Relaxed crystal structures

Sm5Pd2Sb (I4/mcm), relaxed in r2SCAN:
{"group": "I4/mcm", "cell": {"a": 7.991, "c": 13.518}, "sites": [["Sm", "4c", 0, 0, 0], ["Sm", "16l", 0.1559, 0.6559, 0.1417], ["Pd", "8h", 0.3655, 0.8655, 0], ["Sb", "4a", 0, 0, 0.25]]}

CaSm4Pd2Sb (I4/mcm), relaxed in r2SCAN:
{"group": "I4/mcm", "cell": {"a": 7.933, "c": 13.652}, "sites": [["Ca", "4c", 0, 0, 0], ["Sm", "16l", 0.1571, 0.6571, 0.1416], ["Pd", "8h", 0.3681, 0.8681, 0], ["Sb", "4a", 0, 0, 0.25]]}

SmY2Pd2 (R-3), relaxed in r2SCAN:
{"group": "R-3", "cell": {"a": 8.858, "c": 16.447}, "sites": [["Sm", "3a", 0, 0, 0], ["Sm", "6c", 0, 0, 0.2065], ["Y", "18f", 0.0992, 0.4178, 0.0744], ["Pd", "18f", 0.3132, 0.2589, 0.0986]]}

Sm3Y2Pd2Sb (I-42m), relaxed in r2SCAN:
{"group": "I-42m", "cell": {"a": 7.878, "c": 13.65}, "sites": [["Sm", "4d", 0, 0.5, 0.25], ["Sm", "8i", 0.1562, 0.1562, 0.391], ["Y", "8i", 0.1549, 0.1549, 0.1069], ["Pd", "8i", 0.3644, 0.3644, 0.2512], ["Sb", "4c", 0, 0.5, 0]]}

SmLu2Pd2 (R-3), relaxed in r2SCAN:
{"group": "R-3", "cell": {"a": 8.75, "c": 15.96}, "sites": [["Sm", "3a", 0, 0, 0], ["Sm", "6c", 0, 0, 0.2121], ["Lu", "18f", 0.1033, 0.4247, 0.075], ["Pd", "18f", 0.3142, 0.267, 0.0987]]}

Sm3Lu6Pd6H (R3), no spin, relaxed in r2SCAN:
{"group": "R3", "cell": {"a": 8.725, "c": 16.06}, "sites": [["Sm", "3a", 0, 0, 0], ["Sm", "3a", 0, 0, 0.2156], ["Sm", "3a", 0, 0, 0.787], ["Lu", "9b", 0.1069, 0.4287, 0.0757], ["Lu", "9b", 0.8937, 0.5741, 0.925], ["Pd", "9b", 0.3137, 0.2669, 0.0982], ["Pd", "9b", 0.6891, 0.7377, 0.8995], ["H", "3a", 0, 0, 0.3596]]}

SmLu2Pd2 (R3), relaxed in r2SCAN:
{"group": "R3", "cell": {"a": 8.629, "c": 16.535}, "sites": [["Lu", "3a", 0, 0, 0], ["Lu", "3a", 0, 0, 0.2], ["Lu", "3a", 0, 0, 0.7968], ["Lu", "9b", 0.0974, 0.4139, 0.0723], ["Sm", "9b", 0.9095, 0.5852, 0.9243], ["Pd", "9b", 0.3109, 0.2514, 0.0961], ["Pd", "9b", 0.6869, 0.7442, 0.9017]]}

SmLu2Pd2 (Cmmm), relaxed in r2SCAN:
{"group": "Cmmm", "cell": {"a": 10.995, "b": 10.596, "c": 3.991}, "sites": [["Lu", "4e", 0.25, 0.25, 0], ["Sm", "4h", 0.1654, 0, 0.5], ["Lu", "4j", 0, 0.335, 0.5], ["Pd", "4g", 0.372, 0, 0], ["Pd", "4i", 0, 0.1413, 0]]}

Sm3Y2Pd2Sb (Fmm2), relaxed in r2SCAN:
{"group": "Fmm2", "cell": {"a": 11.266, "b": 11.187, "c": 13.455}, "sites": [["Y", "8b", 0.25, 0.25, 0.25], ["Y", "8d", 0.1554, 0, 0.1101], ["Sm", "8c", 0, 0.1561, 0.8934], ["Sm", "8d", 0.1565, 0, 0.3918], ["Sm", "8c", 0, 0.1571, 0.6097], ["Pd", "8d", 0.3642, 0, 0.2492], ["Pd", "8c", 0, 0.365, 0.7486], ["Sb", "8b", 0.25, 0.25, 0.0012]]}

Sm3Y2Pd2Sb (Pna21), relaxed in r2SCAN:
{"group": "Pna2_1", "cell": {"a": 12.295, "b": 7.8, "c": 9.063}, "sites": [["Y", "4a", 0.0804, 0.1922, 0.057], ["Y", "4a", 0.09, 0.1649, 0.4892], ["Sm", "4a", 0.2265, 0.8372, 0.2826], ["Sm", "4a", 0.3114, 0.3487, 0.2869], ["Sm", "4a", 0.0107, 0.544, 0.2603], ["Sb", "4a", 0.3289, 0.0627, 0.0302], ["Pd", "4a", 0.3299, 0.0494, 0.5146], ["Pd", "4a", 0.4975, 0.5704, 0.2682]]}
